Relaxed surfaces of TaNi3 (Pmmn)

Miller indices refer to the conventional cell with roughly a = 4.2 Å, b = 5.1 Å, c = 4.5 Å. A slab's termination, or an adsorbate's site, needn't be the most stable one. Unless it was free, the lattice is the bulk crystal's, which may come from another functional.

A (100) slab (12 Ni and 4 Ta atoms), relaxed in RPBE:
16
Lattice="4.5864 0 0 0 5.1552 0 0 0 21.3231" pbc="T T F"
Ni 0.764 3.866 7.446
Ni 3.056 2.627 7.477
Ni 3.056 5.106 7.477
Ta 0.701 1.289 7.576
Ni 1.556 0.002 9.602
Ni 3.788 1.289 9.587
Ni 1.556 2.575 9.602
Ta 3.898 3.866 9.557
Ni 3.03 2.58 11.721
Ni 0.798 3.866 11.736
Ni 3.03 5.153 11.721
Ta 0.689 1.289 11.766
Ta 3.886 3.866 13.747
Ni 1.531 0.049 13.846
Ni 1.531 2.529 13.846
Ni 3.822 1.289 13.877

A (100) slab with O added as an adsorbate (24 Ni, 1 O and 8 Ta atoms), relaxed in RPBE with the first 16 atoms held:
33
Lattice="4.5864 5.1552 0 -4.5864 5.1552 0 0 0 21.3231" pbc="T T F"
Ni -1.531 2.627 6.227
Ni 0.764 3.866 6.196
Ni -1.531 5.106 6.227
Ni 3.056 5.106 6.227
Ni -1.531 7.782 6.227
Ni 0.764 9.022 6.196
Ta 0.701 1.289 6.326
Ta 0.701 6.444 6.326
Ni -0.798 1.289 8.337
Ta -0.689 3.866 8.307
Ni -0.798 6.444 8.337
Ta -0.689 9.022 8.307
Ni 1.556 2.575 8.352
Ni -3.03 5.158 8.352
Ni 1.556 5.158 8.352
Ni 1.556 7.73 8.352
Ni 3.025 5.168 10.419
Ta 0.692 1.287 10.495
Ni -1.578 2.578 10.49
Ni 0.812 3.868 10.468
Ni -1.55 5.175 10.498
Ta 0.697 6.439 10.495
Ni -1.536 7.753 10.485
Ni 0.79 9.008 10.488
Ta -0.681 3.838 12.474
Ni 1.611 5.137 12.547
Ni -0.741 1.274 12.619
Ni 1.51 2.528 12.567
Ni -3.042 5.226 12.552
Ta -0.662 9.04 12.59
Ni -0.743 6.35 12.683
Ni 1.628 7.651 12.679
O 0.019 7.75 13.834

A (100) slab with O added as an adsorbate (24 Ni, 1 O and 8 Ta atoms), relaxed in RPBE with the first 16 atoms held:
33
Lattice="4.5864 5.1552 0 -4.5864 5.1552 0 0 0 21.3231" pbc="T T F"
Ni -1.531 2.627 6.227
Ni 0.764 3.866 6.196
Ni -1.531 5.106 6.227
Ni 3.056 5.106 6.227
Ni -1.531 7.782 6.227
Ni 0.764 9.022 6.196
Ta 0.701 1.289 6.326
Ta 0.701 6.444 6.326
Ni -0.798 1.289 8.337
Ta -0.689 3.866 8.307
Ni -0.798 6.444 8.337
Ta -0.689 9.022 8.307
Ni 1.556 2.575 8.352
Ni -3.03 5.158 8.352
Ni 1.556 5.158 8.352
Ni 1.556 7.73 8.352
Ni -1.553 5.148 10.444
Ni -1.557 7.72 10.448
Ta 0.677 1.277 10.518
Ni -1.564 2.553 10.473
Ni 0.823 3.874 10.477
Ni 3.039 5.111 10.477
Ta 0.702 6.435 10.53
Ni 0.832 9.01 10.455
Ni 1.531 2.488 12.546
Ta -0.695 3.854 12.462
Ni -2.992 5.168 12.552
Ni -0.763 6.438 12.61
Ni 1.497 7.703 12.597
Ta -0.704 8.998 12.591
Ni -0.792 1.361 12.685
Ni 1.454 5.163 12.705
O 3.078 4.991 13.852
